Relaxed structures: Ima2 Sr2In2O5(100) on Pm-3m BaSnO3(100)

1 cell of Sr2In2O5(100) on 2 of BaSnO3(100), with [010] along [011]; the film is strained by +0.2% and −3.8% in the plane and +2.2% along its normal. The learned potential PET-MAD placed the film on the substrate, for up to three pairs of terminations. DFT then relaxed up to 6 Å on each side of the interface, with the rest of the substrate held and the rest of the film rigid, and the same atoms of each slab alone.

The interface (Ba10In12O60Sn10Sr12), relaxed in r2SCAN+rVV10:
104
Lattice="4.1233 4.1233 0 -4.1233 4.1233 0 0 0 60.48" pbc="T T F"
O 2.059 2.06 7.718
O 2.059 6.183 7.718
Ba -4.122 4.122 7.842
Ba 0.001 4.122 7.842
O 0 2.06 9.779
O -2.061 4.122 9.779
O 2.062 4.122 9.779
Sn -2.063 6.183 9.757
O 0 6.183 9.779
Sn 2.061 6.183 9.757
O -2.063 2.062 11.828
O 2.061 2.062 11.828
Ba -0.003 4.12 11.857
Ba 4.121 4.12 11.857
Sn -2.062 2.062 13.891
O 0 2.062 13.891
Sn 2.062 2.062 13.891
O -2.062 4.123 13.891
O 2.062 4.123 13.891
O 0 6.185 13.891
Ba 0 0 15.953
O -2.062 2.062 15.953
O 2.062 2.062 15.953
Ba 0 4.123 15.953
Sn -2.062 2.062 18.015
O 0 2.062 18.015
Sn 2.062 2.062 18.015
O -2.062 4.123 18.015
O 2.062 4.123 18.015
O 0 6.185 18.015
Ba 0 0 20.076
O -2.062 2.062 20.076
O 2.062 2.062 20.076
Ba 0 4.123 20.076
O -0.003 2.016 22.141
Sn 2.055 2.06 22.125
O 2.021 4.126 22.12
Sn -2.055 2.06 22.154
O -2.03 4.119 22.177
O 0.004 6.221 22.191
O 2.021 2.129 24.179
Ba 0.019 4.133 24.173
Ba 4.085 4.102 24.19
O -1.992 1.998 24.289
O -2.324 4.158 26.069
Sn -2.059 6.133 26.196
Sn -1.976 2.189 26.373
O 2.235 4.047 26.369
O -0.063 5.766 26.354
O 0.082 2.53 26.527
In 0.615 4.32 27.909
O 1.841 6.014 28.258
O 0.258 4.068 29.841
O -3.202 4.854 30.023
Sr -1.167 2.129 30.366
Sr -1.274 6.189 30.471
O 2.817 4.158 31.926
O 0.85 6.315 31.925
In -3.334 4.286 32.085
In 0.777 4.257 32.227
O -1.277 4.301 32.42
O 0.781 2.226 32.527
Sr -1.311 2.106 33.91
Sr -1.151 6.371 33.928
O -3.806 4.141 34.402
O 0.914 4.749 34.403
O 1.982 2.166 36.22
O -1.229 3.088 36.222
In 0.732 3.874 36.221
In -2.939 4.333 36.222
O -3.809 4.144 38.041
O 0.917 4.748 38.039
Sr -1.297 2.099 38.533
Sr -1.15 6.352 38.53
O 0.826 2.227 40.007
O -1.28 4.248 40.011
In -3.337 4.283 40.271
In 0.786 4.283 40.272
O 2.844 4.247 40.531
O 0.825 6.351 40.536
Sr -1.15 2.229 42.012
Sr -1.296 6.221 42.011
O 0.317 4.141 42.502
O -3.209 4.749 42.502
O -2.141 2.166 44.32
O 2.895 3.088 44.321
In -3.391 3.874 44.321
In 1.184 4.333 44.322
O 0.314 4.144 46.14
O -3.207 4.748 46.139
Sr -1.15 2.229 46.63
Sr -1.297 6.222 46.633
O 2.841 4.253 48.01
O 0.787 6.351 48.087
In 0.807 4.297 48.302
In -3.326 4.291 48.449
O 0.863 2.263 48.611
O -1.242 4.264 48.631
Sr -1.111 6.417 50.034
Sr -1.173 2.078 50.308
O -3.83 4.169 50.49
O 0.986 4.734 50.645
In 0.562 4.043 52.456
O -0.782 2.703 52.73

The interface (Ba10In12O60Sn10Sr12), relaxed in r2SCAN+rVV10:
104
Lattice="4.1233 4.1233 0 -4.1233 4.1233 0 0 0 60.48" pbc="T T F"
O -0.001 2.059 7.421
Sn 2.06 2.06 7.44
O -2.059 4.122 7.421
O 2.064 4.122 7.421
O -0.001 6.182 7.421
Sn 2.06 6.184 7.44
Ba -0.002 4.12 9.412
Ba -0.002 8.243 9.412
O -2.062 6.184 9.466
O 2.062 6.184 9.466
O 0.001 2.061 11.522
O -2.059 4.122 11.523
O 2.064 4.122 11.523
Sn -2.061 6.183 11.528
O 0.001 6.184 11.522
Sn 2.062 6.183 11.528
Ba 0 0 13.582
O -2.062 2.062 13.582
O 2.062 2.062 13.582
Ba 0 4.123 13.582
Sn -2.062 2.062 15.644
O 0 2.062 15.644
Sn 2.062 2.062 15.644
O -2.062 4.123 15.644
O 2.062 4.123 15.644
O 0 6.185 15.644
Ba 0 0 17.706
O -2.062 2.062 17.706
O 2.062 2.062 17.706
Ba 0 4.123 17.706
Sn -2.062 2.062 19.767
O 0 2.062 19.767
Sn 2.062 2.062 19.767
O -2.062 4.123 19.767
O 2.062 4.123 19.767
O 0 6.185 19.767
Ba 0.001 4.124 21.801
O -2.041 6.203 21.813
Ba 0 8.246 21.814
O 2.042 6.166 21.858
Sn -2.058 2.063 23.92
O 0.031 2.096 23.853
O 2.041 4.09 23.938
O -2.027 4.152 23.857
Sn -2.065 6.18 23.871
O -0.032 6.164 23.94
Ba -0.016 4.107 25.82
O -2.007 2.109 25.892
Ba -4.109 4.133 25.924
O 1.965 1.967 26.137
In -1.893 6.349 28.219
O -0.474 7.706 28.249
O 1.593 1.845 30.032
O -1.891 2.526 30.276
Sr -3.954 3.986 30.57
Sr -0.018 3.899 30.802
O 2.154 4.034 32.17
O 0.008 6.04 32.191
In 2.1 6.121 32.336
In -2.021 6.116 32.532
O 0.046 2.011 32.669
O -1.987 4.075 32.766
Sr 0.173 4.095 34.207
Sr 0.029 8.076 34.161
O 2.235 2.479 34.674
O 1.638 5.994 34.674
O 0.092 0.819 36.493
In -1.618 2.064 36.493
O -0.82 4.02 36.491
In -2.07 5.728 36.492
O 2.238 2.479 38.311
O 1.635 5.997 38.312
Sr 0.171 4.083 38.802
Sr 0.024 8.076 38.804
O 0.041 1.978 40.282
O -1.976 4.081 40.279
In -2.016 6.136 40.543
In 2.107 6.137 40.542
O 2.146 4.081 40.808
O 0.042 6.101 40.803
Sr 0.025 3.952 42.283
Sr -3.952 4.083 42.284
O 1.638 1.871 42.773
O -1.888 2.479 42.774
O 3.304 4.02 44.591
O 0.093 4.942 44.593
In 2.054 5.728 44.592
In -1.618 6.187 44.593
O 1.635 1.874 46.412
O -1.885 2.479 46.41
Sr 0.024 3.952 46.904
Sr -3.952 4.083 46.901
O 0.039 6.106 48.281
O 2.108 4.082 48.358
In -1.995 6.151 48.573
In -2.005 2.021 48.72
O 0.08 1.995 48.903
O -1.939 4.117 48.883
Sr 0.211 4.148 50.306
Sr 0.148 8.055 50.58
O 1.615 6.023 50.762
O 2.307 2.465 50.916
In -2.24 5.896 52.728
O -3.584 4.557 53.001
